Relaxed structures from a DFT study of an interstitial O2 molecule in amorphous In-Zn oxide (In:Zn = 1:2)

They can include metastable forms and reference structures, such as a clean host or a free molecule. Learned potentials proposed many of the starting structures, and made any amorphous part.

A periodic cell (In24O86Zn48, charge -2), relaxed in HSE06:
158
Lattice="12.5277 0 0 0 12.5277 0 0 0 12.5277" pbc="T T T"
Zn 10.647 7.654 0
In 6.737 10.542 0.018
Zn 10.29 2.495 0.142
O 11.021 11.931 0.051
In 5.236 1.034 0.194
O 1.916 6.666 0.335
O 5.531 3.251 0.443
Zn 4.676 7.778 0.48
O 6.65 8.525 0.55
O 9.096 6.633 0.566
O 1.4 12.414 0.725
O 7.216 1.107 0.853
O 8.979 3.774 0.891
O 11.438 9.102 0.928
O 8.529 11.04 1.146
In 2.827 2.776 1.219
Zn 5.077 5.038 1.311
Zn 12.181 0.242 1.385
In 0.929 9.553 1.745
O 11.118 1.802 1.795
In 7.188 3.106 1.791
O 12.525 5.189 1.914
O 2.985 10.383 1.862
Zn 10.306 10.473 1.893
O 5.954 11.245 1.896
O 4.032 1.103 2.046
Zn 12.338 3.294 2.124
O 6.77 5.214 2.249
Zn 8.684 5.649 2.219
O 3.473 4.504 2.254
O 4.253 7.327 2.324
Zn 2.53 12.295 2.281
In 2.161 6.268 2.37
Zn 7.479 8.853 2.398
In 7.811 0.019 2.523
O 1.35 2.185 2.498
O 12.178 11.03 2.591
O 5.975 10.148 2.841
O 1.812 8.265 3.095
Zn 3.812 9.098 3.147
O 8.438 2.247 3.245
O 9.235 9.373 3.163
Zn 5.663 6.504 3.423
O 9.655 12.25 3.478
O 5.798 3.044 3.743
O 9.807 5.838 3.728
O 7.089 7.621 3.802
In 10.356 1.695 3.937
Zn 10.122 7.862 3.889
In 4.77 1.242 3.997
In 11.966 5.453 4.006
O 6.604 0.262 4.121
Zn 4.113 4.092 4.067
O 11.866 3.235 4.152
O 1.599 5.47 4.233
O 1.855 12.416 4.152
O 11.905 7.514 4.352
In 1.111 1.894 4.56
Zn 9.19 10.772 4.617
In 12.381 11.31 4.597
Zn 5.856 11.033 4.689
O 3.242 2.548 4.942
Zn 1.009 8.27 4.913
In 7.526 2.766 5.029
O 4.533 5.787 4.999
O 4.298 9.665 4.972
O 11.788 0.646 5.264
Zn 7.503 8.587 5.36
O 7.532 4.8 5.639
O 1.125 10.076 5.566
O 4.52 12.397 5.563
O 9.276 7.879 5.715
O 7.529 10.531 5.676
In 2.849 11.208 5.665
O 9.58 2.611 5.83
Zn 2.582 5.807 5.826
O 10.706 10.553 5.829
In 9.289 5.814 5.928
O 11.279 5.265 6.109
Zn 11.431 3.321 6.388
In 6.011 5.916 6.431
O 0.803 2.679 6.515
O 1.513 7.278 6.591
O 6.847 1.812 6.699
O 6.375 7.925 6.807
Zn 4.673 8.889 6.779
Zn 10.197 9.005 6.936
Zn 10.955 12.177 6.924
In 2.851 2.657 7.02
Zn 5.374 0.572 7.133
Zn 12.328 6.541 7.143
O 2.216 0.489 7.313
O 2.902 4.743 7.42
O 3.284 10.107 7.476
In 7.813 11.269 7.64
Zn 9.121 1.995 7.665
O 9.325 0.075 7.819
Zn 6.263 3.09 8.046
O 8.804 6.343 8.024
Zn 2.295 8.307 8.014
O 4.534 2.103 8.098
O 11.464 8.137 8.132
O 12.494 11.734 8.135
O 5.974 5 8.235
In 0.465 1.371 8.285
O 11.148 2.433 8.285
O 4.11 7.547 8.276
O 8.762 9.55 8.256
O 5.946 11.671 8.316
Zn 7.648 7.896 8.386
In 2.091 11.325 8.632
O 12.2 5.358 8.767
Zn 4.114 5.568 8.821
Zn 1.511 4.87 8.929
Zn 12.085 9.875 8.862
O 7.998 2.95 9.01
Zn 8.068 4.952 9.182
O 1.794 2.873 9.281
O 1.388 9.352 9.391
In 10.771 6.79 9.627
Zn 11.162 3.783 9.668
In 3.783 2.18 10.04
O 2.34 6.307 10.007
Zn 4.766 8.19 9.964
O 6.644 8.194 10.023
O 3.176 12.36 10.03
Zn 5.245 12.008 10.05
O 9.832 5.041 10.208
Zn 9.173 9.898 10.17
O 10.997 10.655 10.25
O 4.205 4.193 10.279
O 0.364 0.911 10.459
Zn 7.765 1.693 10.475
O 5.866 1.338 10.636
Zn 11.139 0.125 10.665
O 9.488 8.074 10.827
O 7.904 11.155 10.938
O 7.375 5.34 11.033
Zn 0.808 2.745 11.111
O 9.506 1.306 11.219
In 1.585 7.939 11.163
Zn 5.757 4.445 11.356
O 12.1 6.939 11.36
Zn 1.952 0.2 11.515
O 3.773 8.705 11.513
O 11.659 3.574 11.628
Zn 3.026 5.349 11.622
In 7.632 7.334 11.632
Zn 11.915 10.304 11.931
O 4.953 11.477 11.928
O 3.305 1.661 11.998
Zn 9.132 4.92 11.955
O 4.813 6.027 12.216
O 1.28 9.771 12.185
Zn 9.064 12.202 12.213
O 1.781 3.935 12.294
Zn 0.235 5.345 12.48
Zn 3.334 10.384 12.46
